Relaxed structures from a DFT study of these cases:
- a Ga vacancy with added H near the interface of amorphous HfO2 on amorphous InGa3Zn2O8
- a Ga vacancy near the interface of amorphous HfO2 on amorphous InGa3Zn2O8

They can include metastable forms and reference structures, such as a clean host or a free molecule. Learned potentials proposed many of the starting structures, and made any amorphous part.

A periodic cell (Ga29HHf40In10O160Zn20, charge +1, net moment 1 μB), relaxed in r2SCAN:
260
Lattice="11 0 0 0 11 0 0 0 25.96" pbc="T T T"
Ga 0.881 4.851 0.199
O 0.61 1.31 0.343
Ga 1.821 9.338 0.539
O 4.291 10.993 0.641
O 4.511 5.741 0.722
O 0.624 7.969 0.759
O 10.268 5.82 0.942
O 3.469 8.464 0.9
Zn 4.761 1.895 0.979
In 9.704 2.458 1.062
O 7.685 9.974 1.329
Zn 7.265 0.868 1.714
O 1.825 5.503 1.695
O 7.172 5.876 1.68
Zn 7.095 7.975 1.776
In 9.773 9.851 1.82
O 1.009 10.348 1.901
Ga 1.373 1.293 2.096
O 3.133 2.021 2.144
O 6.215 2.628 2.127
Zn 5.707 4.588 2.092
Ga 4.498 9.777 2.078
O 0.561 3.032 2.341
Ga 0.487 6.775 2.269
O 9.077 7.803 2.284
O 9.316 0.89 2.456
O 8.885 3.729 2.549
Ga 8.885 5.613 2.494
In 3.446 6.783 2.45
Zn 2.616 3.831 2.676
O 5.227 8.083 2.835
O 5.744 0.069 2.972
O 1.671 7.87 3.156
O 4.213 4.91 3.356
O 3.315 10.162 3.443
Zn 7.547 2.861 3.625
O 10.56 5.8 3.558
Zn 4.013 1.002 3.676
Ga 1.468 9.681 3.712
Ga 0.125 4.061 3.847
O 1.149 0.769 4.025
O 10.288 9.67 3.966
O 8.111 6.111 4.201
Ga 6.731 10.663 4.448
In 10.061 0.814 4.489
O 1.858 4.243 4.531
In 9.066 7.962 4.458
Ga 5.45 7.911 4.682
O 7.105 8.902 4.65
O 3.433 6.919 4.836
O 7.989 1.01 4.908
O 10.213 2.97 5.015
O 6.561 3.611 5.052
Ga 3.392 5.078 5.114
O 3.653 1.963 5.235
Ga 7.189 5.245 5.478
O 1.593 9.38 5.581
O 5.867 6.477 5.712
O 5.877 0.212 5.978
In 1.869 1.254 5.989
Zn 5.016 2.942 6.089
Ga 2.728 8.066 6.068
O 4.54 8.728 6.283
O 9.693 7.926 6.43
O 10.775 0.342 6.532
Ga 7.444 1.112 6.745
Zn 10.979 9.333 6.677
Ga 10.409 3.421 6.782
O 3.992 4.555 6.776
O 7.991 5.214 7.146
Ga 4.719 10.394 7.106
O 0.99 2.618 7.324
O 10.559 5.154 7.273
O 3.028 0.074 7.385
Zn 5.604 7.298 7.383
O 6.235 2.307 7.484
O 9.042 2.347 7.557
Ga 9.183 6.601 7.635
O 2.009 7.502 7.663
O 8.308 10.778 7.783
Ga 9.923 0.668 8.209
Zn 0.854 6 8.312
O 7.395 7.6 8.261
In 7.535 3.692 8.502
O 5.767 10.258 8.604
Ga 4.096 4.724 8.667
O 0.348 9.908 8.673
Ga 7.47 9.4 8.799
O 4.516 6.816 8.895
Ga 2.155 10.427 8.873
Zn 1.725 2.684 9.009
O 3.715 2.911 9.102
O 10.277 7.02 9.117
Zn 5.461 1.667 9.156
O 5.872 4.716 9.27
Ga 2.827 7.495 9.372
O 2.39 5.517 9.53
O 3.398 9.271 9.563
O 1.918 0.833 9.99
O 7.179 2.263 9.957
In 6.371 6.623 10.03
Ga 10.7 8.638 9.951
O 9.908 1.101 10.058
O 8.331 5.366 10.053
O 8.928 9.333 10.111
O 6.475 8.776 10.504
O 1.367 7.853 10.59
Ga 4.896 9.895 10.554
O 4.848 0.716 10.661
O 1.276 3.211 10.815
Ga 8.259 1.291 10.965
O 8.616 4.488 11.007
H 10.599 5.851 11.02
Zn 0.455 0.393 11.117
In 3.361 2.07 11.125
Ga 1.983 4.946 11.338
O 3.628 4.108 11.671
O 0.062 5.292 11.665
Ga 7.913 9.253 11.658
O 0.036 9.592 11.822
O 5.748 6.39 11.966
O 7.519 0.002 12.134
In 10.594 3.047 12.157
O 4.57 9.293 12.292
O 8.636 2.23 12.515
Ga 1.196 8.111 12.457
Ga 4.958 4.899 12.561
Zn 7.871 4.08 12.828
O 2.146 6.356 12.775
O 3.156 1.123 12.934
O 0.31 1.191 12.931
Zn 5.824 8.018 13.088
O 7.798 8.153 13.055
O 6.132 3.683 13.273
O 10.705 7.454 13.432
Zn 10.409 10.436 13.447
O 1.194 3.706 13.489
Zn 3.562 10.274 13.519
O 9.544 4.38 13.733
Hf 0.253 5.562 13.886
O 2.215 8.684 13.985
Hf 7.386 0.94 14.102
Hf 1.915 1.964 14.211
O 4.314 5.29 14.293
Zn 9.096 7.741 14.453
Hf 3.216 6.949 14.634
O 8.854 10.764 14.621
O 5.019 7.904 14.854
O 5.739 1.877 15.057
O 0.26 10.438 15.158
O 6.2 10.481 15.187
O 8.589 2.202 15.301
Hf 5.282 3.815 15.294
O 1.675 5.758 15.317
O 3.033 10.945 15.319
O 3.21 2.942 15.504
O 10.084 5.932 15.631
O 7.089 4.906 15.698
Hf 8.979 4.177 15.845
O 0.747 1.842 15.867
O 8.106 7.993 16.036
Hf 9.985 0.816 16.081
Hf 1.612 9.43 16.138
Hf 4.743 0.547 16.321
Hf 6.228 8.725 16.342
O 2.776 7.686 16.548
O 0.035 8.091 16.79
O 10.989 4.012 16.962
Hf 0.678 6.17 17.058
Hf 1.909 2.977 17.209
O 5.289 3.997 17.278
O 4.743 9.732 17.396
O 9.923 10.389 17.531
O 5.529 7.167 17.562
O 6.066 1.131 17.736
O 3.543 1.749 17.848
O 8.454 4.259 17.758
Hf 9.12 8.473 17.788
O 9.621 1.842 17.858
Hf 6.795 5.524 17.895
O 2.121 10.152 17.86
O 2.184 4.84 17.992
O 7.347 9.542 18.021
Hf 3.708 8.036 18.407
O 1.097 1.804 18.676
O 8.23 6.799 18.658
Hf 5.304 2.75 18.909
Hf 10.136 3.625 18.888
O 10.777 5.735 18.87
O 1.723 7.524 19.002
Hf 10.2 0.451 19.238
Hf 2.724 0.472 19.349
Hf 6.603 10.986 19.37
O 6.19 4.651 19.58
O 3.895 6.382 19.629
O 10.146 8.384 19.563
O 7.013 2.057 19.864
Hf 1.83 5.627 19.919
O 4.697 0.919 20.018
O 3.5 9.41 19.982
O 0.858 10.718 20.168
O 8.507 10.794 20.15
O 0.781 3.921 20.322
O 8.92 4.489 20.254
Hf 9.48 6.46 20.439
O 9.926 2.077 20.463
O 4.168 3.422 20.456
Hf 0.934 8.729 20.537
O 6.25 9.789 21.017
O 2.395 1.575 21.15
Hf 4.762 5.306 21.226
Hf 7.637 3.31 21.309
O 0.429 6.75 21.266
O 8.102 7.675 21.317
Hf 0.605 2.321 21.541
O 2.698 5.606 21.744
Hf 4.433 9.043 21.853
Hf 8.213 9.61 21.857
O 5.341 7.185 21.991
O 10.351 9.457 21.956
Hf 4.217 2.008 22.054
O 6.647 4.902 22.07
O 2.337 8.428 22.078
O 9.158 5.69 22.439
O 6.233 2.15 22.504
O 4.232 10.953 22.515
O 4.245 3.979 22.922
O 8.703 2.839 22.959
Hf 7.286 6.676 22.954
O 0.49 3.499 23.133
Hf 1.665 6.763 23.085
O 0.471 0.946 23.22
O 7.303 8.693 23.521
O 8.752 10.759 23.513
Hf 10.746 10.16 23.781
Hf 9.658 4.404 23.906
O 3.187 1.707 24.028
O 0.358 8.193 23.956
O 4.308 8.909 23.998
Hf 7.108 2.196 24.403
O 3.132 6.368 24.397
O 0.344 5.789 24.512
O 5.823 5.973 24.47
Hf 3.935 10.843 24.55
O 6.081 0.297 24.654
Hf 1.278 2.197 24.665
O 8.537 6.471 24.709
Hf 4.155 4.493 24.816
O 1.917 10.266 24.926
O 8.072 3.874 25.137
Hf 7.533 9.989 25.165
O 5.435 3.002 25.395
Hf 10.215 7.355 25.398
Hf 4.67 7.461 25.363
O 10.699 3.497 25.523
O 2.35 3.824 25.489
O 9.651 9.409 25.535
Zn 7.211 5.448 25.801
O 8.202 1.23 25.866
O 6.32 8.401 25.95

A periodic cell (Ga29HHf40In10O160Zn20), relaxed in r2SCAN:
260
Lattice="11 0 0 0 11 0 0 0 25.96" pbc="T T T"
Ga 0.881 4.853 0.183
O 0.613 1.304 0.346
Ga 1.823 9.331 0.543
O 4.514 5.742 0.72
O 4.305 10.98 0.65
O 0.614 7.972 0.765
O 10.265 5.82 0.94
O 3.47 8.457 0.908
Zn 4.765 1.886 0.973
In 9.716 2.439 1.065
O 7.681 9.97 1.329
Zn 7.264 0.855 1.715
O 1.824 5.494 1.683
O 7.171 5.856 1.683
Zn 7.091 7.962 1.78
In 9.768 9.836 1.828
O 1.006 10.337 1.91
Ga 1.377 1.275 2.104
O 3.136 2.005 2.144
O 6.231 2.599 2.112
Zn 5.724 4.558 2.113
Ga 4.508 9.767 2.089
Ga 0.492 6.762 2.265
O 9.064 7.796 2.293
O 0.566 3.012 2.351
In 3.456 6.767 2.447
O 9.322 0.875 2.471
O 8.896 3.716 2.546
Ga 8.886 5.6 2.494
Zn 2.605 3.819 2.662
O 5.238 8.074 2.845
O 5.75 0.054 2.999
O 1.679 7.854 3.15
O 4.208 4.885 3.336
O 3.316 10.154 3.446
Zn 7.575 2.819 3.624
O 10.563 5.788 3.555
Zn 4.023 0.995 3.681
Ga 1.476 9.66 3.717
Ga 0.122 4.046 3.852
O 1.151 0.745 4.038
O 10.286 9.645 3.981
O 8.114 6.09 4.202
In 10.066 0.786 4.51
O 1.857 4.241 4.521
In 9.063 7.94 4.472
Ga 6.736 10.661 4.482
Ga 5.464 7.896 4.695
O 7.116 8.897 4.668
O 3.452 6.889 4.822
O 7.997 1.002 4.935
O 6.492 3.613 4.948
O 10.2 2.951 5.009
Ga 3.409 5.045 5.102
O 3.657 1.956 5.238
Ga 7.172 5.197 5.46
O 1.596 9.327 5.577
O 5.896 6.471 5.727
O 5.883 0.211 6.01
In 1.886 1.23 6.001
Zn 5.035 2.921 6.1
Ga 2.749 8.029 6.064
O 4.55 8.697 6.279
O 9.709 7.868 6.449
O 10.809 0.302 6.55
Zn 10.996 9.283 6.685
Ga 7.46 1.11 6.796
Ga 10.388 3.38 6.783
O 4.003 4.544 6.767
O 7.996 5.109 7.098
Ga 4.732 10.354 7.118
O 1.015 2.644 7.287
O 10.554 5.13 7.254
O 3.03 0.016 7.376
Zn 5.633 7.249 7.42
O 6.276 2.35 7.475
O 9.063 2.279 7.557
Ga 9.127 6.517 7.583
O 2.024 7.438 7.651
O 8.316 10.71 7.78
Ga 9.923 0.611 8.208
Zn 0.968 5.859 8.182
O 7.441 7.516 8.283
In 7.622 3.682 8.647
O 5.777 10.149 8.597
Ga 4.136 4.707 8.67
O 0.366 9.79 8.659
Ga 7.493 9.33 8.819
O 4.533 6.765 8.902
Ga 2.161 10.36 8.87
Zn 1.723 2.632 8.991
Zn 5.427 1.71 9.127
O 3.713 2.902 9.083
O 10.245 6.942 9.149
O 5.891 4.672 9.297
Ga 2.839 7.437 9.386
O 2.389 5.473 9.504
O 3.406 9.212 9.567
H 9.967 6.226 9.783
O 1.911 0.783 9.942
O 7.183 2.084 9.893
O 9.938 1.012 10.036
O 8.904 4.801 9.961
Ga 10.746 8.654 10.047
In 6.405 6.549 10.122
O 8.958 9.24 10.141
O 6.507 8.752 10.51
Ga 4.916 9.878 10.53
O 4.795 0.698 10.587
O 1.369 7.807 10.595
O 1.304 3.112 10.805
Ga 8.316 1.262 10.956
O 8.082 5.481 10.996
In 3.335 2.058 11.125
Zn 0.495 0.449 11.156
Ga 1.908 4.916 11.312
O 3.561 4.089 11.705
Ga 7.922 9.206 11.688
O 0.124 5.201 11.766
O 0.092 9.598 11.82
O 5.402 6.513 11.926
In 10.605 3.132 12.161
O 7.634 10.984 12.166
O 4.636 9.38 12.3
O 8.621 2.369 12.393
Zn 7.895 4.255 12.52
Ga 1.212 8.085 12.481
Ga 4.882 4.931 12.572
O 2.18 6.395 12.808
O 3.084 1.077 12.908
O 0.229 1.205 12.941
Zn 5.786 8.031 13.103
O 7.76 8.113 13.088
O 6.191 3.842 13.252
Zn 10.392 10.408 13.445
O 10.716 7.495 13.478
Zn 3.549 10.265 13.521
O 1.165 3.627 13.664
O 9.457 4.468 13.728
Hf 0.252 5.552 13.817
O 2.225 8.716 14.001
Hf 7.41 0.948 14.099
Hf 1.876 1.884 14.25
O 4.265 5.272 14.337
Zn 9.073 7.658 14.472
Hf 3.201 6.954 14.642
O 8.854 10.754 14.651
O 5.009 7.924 14.879
O 5.765 1.914 14.992
O 0.284 10.476 15.137
O 6.196 10.532 15.193
O 8.61 2.21 15.276
Hf 5.339 3.855 15.261
O 1.659 5.786 15.314
O 3.043 10.928 15.342
O 3.253 2.82 15.536
O 10.054 5.962 15.64
O 7.078 4.968 15.715
Hf 8.964 4.211 15.789
O 0.75 1.812 15.946
Hf 9.98 0.823 16.089
O 8.079 8.009 16.051
Hf 1.604 9.442 16.145
Hf 4.725 0.64 16.288
Hf 6.21 8.776 16.343
O 2.771 7.715 16.563
O 0.024 8.107 16.795
O 10.976 4.021 16.947
Hf 0.644 6.169 17.021
Hf 1.916 2.979 17.214
O 5.294 4.007 17.26
O 4.746 9.794 17.417
O 9.943 10.399 17.54
O 5.525 7.213 17.582
O 6.062 1.171 17.722
O 8.448 4.28 17.737
Hf 9.115 8.488 17.779
O 3.537 1.77 17.892
O 9.6 1.846 17.867
Hf 6.795 5.555 17.878
O 2.114 10.157 17.879
O 2.169 4.851 17.988
O 7.357 9.581 18.02
Hf 3.705 8.077 18.4
O 1.089 1.83 18.707
O 8.23 6.819 18.663
Hf 5.303 2.78 18.901
Hf 10.117 3.643 18.861
O 10.775 5.753 18.869
O 1.723 7.559 19.025
Hf 10.188 0.467 19.248
Hf 6.588 0.006 19.354
Hf 2.725 0.48 19.359
O 6.171 4.682 19.564
O 3.887 6.405 19.625
O 10.136 8.403 19.569
O 7.01 2.079 19.86
Hf 1.823 5.65 19.9
O 4.704 0.935 20.03
O 3.497 9.438 19.998
O 8.906 4.507 20.24
O 0.847 10.741 20.188
O 8.492 10.815 20.158
O 0.767 3.948 20.33
Hf 9.478 6.471 20.43
O 9.908 2.1 20.469
O 4.168 3.434 20.457
Hf 0.925 8.745 20.537
O 6.243 9.792 21.005
O 2.401 1.583 21.164
Hf 4.758 5.319 21.205
Hf 7.651 3.313 21.306
O 0.419 6.769 21.272
O 8.1 7.68 21.323
Hf 0.608 2.339 21.519
O 2.693 5.615 21.734
Hf 8.198 9.618 21.85
Hf 4.433 9.052 21.851
Hf 4.226 2.015 22.047
O 5.339 7.192 21.993
O 10.334 9.466 21.962
O 6.645 4.905 22.057
O 2.335 8.44 22.084
O 9.151 5.683 22.44
O 6.241 2.153 22.509
O 4.243 10.959 22.524
O 4.243 3.983 22.919
Hf 7.28 6.675 22.949
O 8.708 2.833 22.963
O 0.489 3.494 23.133
Hf 1.666 6.772 23.072
O 0.467 0.946 23.219
O 7.286 8.698 23.518
O 8.737 10.763 23.517
Hf 10.731 10.167 23.778
Hf 9.66 4.401 23.9
O 3.188 1.707 24.037
O 0.357 8.201 23.958
O 4.307 8.912 24.004
Hf 7.115 2.196 24.404
O 3.128 6.368 24.395
O 0.341 5.792 24.506
O 5.819 5.971 24.466
Hf 3.938 10.844 24.555
O 6.084 0.3 24.666
Hf 1.278 2.19 24.659
O 8.529 6.488 24.71
Hf 4.155 4.491 24.81
O 1.925 10.269 24.938
O 8.068 3.883 25.126
Hf 7.528 9.98 25.163
O 5.436 3.002 25.394
Hf 10.213 7.357 25.392
Hf 4.666 7.457 25.361
O 10.698 3.494 25.525
O 2.348 3.822 25.483
O 9.643 9.407 25.538
Zn 7.206 5.453 25.798
O 8.214 1.233 25.87
O 6.321 8.389 25.954

A periodic cell (Ga29HHf40In10O160Zn20, charge -1, net moment 1 μB), relaxed in r2SCAN:
260
Lattice="11 0 0 0 11 0 0 0 25.96" pbc="T T T"
O 6.291 8.394 0.008
Ga 0.848 4.838 0.184
O 0.61 1.316 0.36
Ga 1.798 9.342 0.534
O 4.417 5.825 0.626
O 4.31 0.005 0.655
O 0.522 8.033 0.804
O 10.258 5.823 0.945
O 3.451 8.486 0.875
Zn 4.811 1.911 1.016
In 9.717 2.416 1.074
O 7.69 9.965 1.322
Zn 7.279 0.822 1.74
O 1.817 5.478 1.666
O 7.111 5.764 1.781
Zn 7.042 7.93 1.786
In 9.77 9.802 1.813
O 1.02 10.348 1.919
Ga 1.393 1.272 2.116
Ga 4.493 9.756 2.072
O 3.154 2.008 2.156
O 6.309 2.493 2.205
Ga 0.52 6.752 2.261
O 8.979 7.755 2.293
O 0.582 3.007 2.361
In 3.495 6.726 2.382
O 9.337 0.86 2.493
Ga 8.889 5.61 2.513
O 8.941 3.716 2.565
Zn 2.596 3.811 2.67
Zn 5.962 4.388 2.681
O 5.221 8.047 2.839
O 5.742 10.992 3.014
O 1.741 7.83 3.112
O 4.198 4.872 3.352
O 3.321 10.143 3.447
O 10.587 5.797 3.548
Zn 4.043 0.975 3.679
Zn 7.808 2.684 3.746
Ga 1.504 9.625 3.707
Ga 0.103 4.04 3.858
O 10.299 9.601 3.936
O 1.175 0.738 4.05
O 8.18 6.041 4.273
In 10.102 0.725 4.533
O 1.847 4.227 4.53
In 9.04 7.935 4.473
Ga 6.721 10.634 4.504
Ga 5.428 7.857 4.697
O 7.088 8.869 4.674
O 6.509 3.708 4.777
O 8.01 0.978 4.94
O 3.476 6.884 4.852
O 10.168 2.935 5.007
Ga 3.383 5.043 5.126
O 3.691 1.955 5.23
Ga 7.236 5.192 5.557
O 1.598 9.284 5.561
O 5.93 6.45 5.733
O 5.895 0.215 6.032
In 1.917 1.222 6.003
Zn 5.088 2.936 6.047
Ga 2.749 8.004 6.104
O 4.559 8.687 6.299
O 9.685 7.891 6.427
O 10.832 0.264 6.538
Zn 0.022 9.239 6.708
Ga 7.478 1.107 6.836
Ga 10.407 3.377 6.796
O 4.056 4.527 6.758
Ga 4.741 10.346 7.132
O 8.015 5.093 7.228
O 10.608 5.138 7.164
O 1.021 2.603 7.292
O 6.317 2.413 7.433
Zn 5.65 7.262 7.41
O 3.034 10.997 7.378
O 9.08 2.229 7.518
Ga 9.196 6.538 7.606
O 2.012 7.442 7.681
O 8.336 10.672 7.742
Ga 9.937 0.572 8.203
O 7.417 7.54 8.274
Zn 0.824 5.897 8.388
O 5.788 10.21 8.615
Ga 4.198 4.693 8.67
O 0.365 9.799 8.66
In 7.711 3.615 8.768
Ga 7.496 9.343 8.818
O 4.549 6.696 8.87
Ga 2.172 10.325 8.881
Zn 1.75 2.634 8.988
Zn 5.384 1.716 9.099
O 3.738 2.907 9.086
O 10.246 6.921 9.101
O 5.965 4.633 9.381
Ga 2.86 7.405 9.385
O 2.398 5.469 9.532
O 3.449 9.185 9.55
O 7.181 1.876 9.782
O 1.911 0.758 9.942
Ga 10.717 8.524 9.943
O 9.908 0.966 10.037
O 9.487 3.579 10.042
In 6.43 6.572 10.111
O 8.964 9.219 10.12
O 6.511 8.763 10.503
Ga 4.926 9.897 10.542
O 4.772 0.717 10.612
O 1.386 7.825 10.585
O 1.371 3.1 10.807
H 9.054 5.86 10.802
O 8.144 5.543 10.937
Ga 8.288 1.237 10.992
Zn 0.465 0.346 11.102
In 3.299 2.024 11.185
Ga 1.925 4.9 11.313
O 3.569 4.058 11.74
Ga 7.958 9.153 11.676
O 0.128 5.203 11.751
O 5.284 6.601 11.846
O 0.048 9.559 11.84
In 10.531 3.136 11.968
O 7.691 10.906 12.198
O 4.673 9.411 12.312
O 8.409 2.304 12.501
Zn 7.967 4.31 12.466
Ga 4.837 5.019 12.533
Ga 1.166 8.064 12.463
O 0.075 1.249 12.808
O 2.174 6.371 12.816
O 2.956 0.976 12.94
Zn 5.79 8.037 13.102
O 7.758 8.034 13.056
O 6.255 4.082 13.19
Zn 10.353 10.408 13.426
O 10.693 7.439 13.466
O 1.137 3.567 13.644
Zn 3.573 10.218 13.56
O 9.479 4.44 13.718
Hf 0.282 5.504 13.803
O 2.182 8.696 13.988
Hf 7.456 0.979 14.077
Hf 1.654 1.766 14.206
O 4.251 5.292 14.346
Zn 9.036 7.576 14.468
Hf 3.196 6.989 14.655
O 8.895 10.754 14.691
O 5.79 2.047 14.835
O 5 7.975 14.882
O 0.477 10.732 14.999
Hf 5.527 4.011 15.171
O 6.148 10.642 15.242
O 8.599 2.228 15.312
O 1.672 5.782 15.335
O 3.222 10.704 15.44
O 3.201 2.553 15.516
O 10.059 5.987 15.623
O 7.169 5.079 15.688
Hf 9.035 4.219 15.81
O 0.636 1.944 15.974
O 8.015 8.037 16.022
Hf 9.963 0.853 16.118
Hf 1.59 9.485 16.132
Hf 4.64 0.94 16.162
Hf 6.179 8.89 16.373
O 2.785 7.778 16.563
O 0.018 8.137 16.704
O 10.94 4.079 16.963
Hf 0.648 6.203 17.027
Hf 1.902 3.002 17.182
O 5.322 4.01 17.175
O 10.058 10.398 17.508
O 5.996 1.234 17.648
O 5.506 7.224 17.551
O 8.424 4.279 17.731
Hf 9.129 8.5 17.718
O 4.889 9.79 17.793
O 3.511 1.847 17.907
O 9.539 1.833 17.898
Hf 6.792 5.606 17.862
O 7.452 9.656 17.937
O 2.099 10.198 17.86
O 2.16 4.872 17.985
Hf 3.704 8.106 18.416
O 8.232 6.853 18.632
O 1.074 1.905 18.684
Hf 5.276 2.826 18.874
Hf 10.09 3.649 18.872
O 10.744 5.77 18.861
O 1.678 7.553 18.964
Hf 6.419 10.951 19.235
Hf 10.059 0.429 19.277
Hf 2.662 0.53 19.343
O 6.112 4.738 19.521
O 10.13 8.446 19.524
O 3.858 6.463 19.658
O 6.932 2.084 19.835
Hf 1.785 5.661 19.892
O 4.633 0.943 20.003
O 3.272 9.447 20.059
O 8.356 10.808 20.127
O 8.873 4.53 20.246
O 0.771 10.794 20.171
O 0.711 3.968 20.344
Hf 9.459 6.504 20.422
O 9.852 2.099 20.472
O 4.152 3.455 20.457
Hf 0.959 8.782 20.491
O 6.134 9.749 20.938
O 2.358 1.614 21.169
Hf 4.727 5.34 21.22
O 0.4 6.809 21.23
Hf 7.617 3.292 21.287
O 8.045 7.681 21.299
Hf 0.558 2.342 21.521
O 2.645 5.61 21.723
Hf 8.102 9.618 21.813
Hf 4.354 9.065 21.863
O 10.258 9.482 21.917
Hf 4.195 2.038 22.041
O 6.633 4.912 22.025
O 5.287 7.199 22.029
O 2.266 8.452 22.125
O 6.213 2.163 22.508
O 9.148 5.729 22.459
O 4.216 10.983 22.519
O 4.227 4.004 22.928
O 8.677 2.848 22.956
Hf 7.253 6.668 22.963
O 0.452 3.495 23.134
Hf 1.607 6.768 23.061
O 0.414 0.944 23.215
O 7.239 8.69 23.511
O 8.668 10.762 23.484
Hf 10.655 10.159 23.732
Hf 9.616 4.41 23.91
O 0.288 8.197 23.947
O 3.155 1.723 24.024
O 4.266 8.954 23.989
O 3.1 6.389 24.332
Hf 7.091 2.199 24.407
O 0.305 5.795 24.517
O 5.811 5.965 24.464
Hf 3.914 10.873 24.564
O 6.063 0.311 24.663
Hf 1.247 2.182 24.654
Hf 4.127 4.506 24.837
O 8.474 6.469 24.755
O 1.905 10.288 24.937
O 8.024 3.892 25.124
Hf 7.494 9.978 25.161
Hf 4.639 7.468 25.317
O 5.416 3.01 25.414
Hf 10.164 7.351 25.395
O 10.66 3.488 25.522
O 2.312 3.823 25.468
O 9.594 9.409 25.507
O 8.211 1.236 25.86
Zn 7.109 5.405 25.879
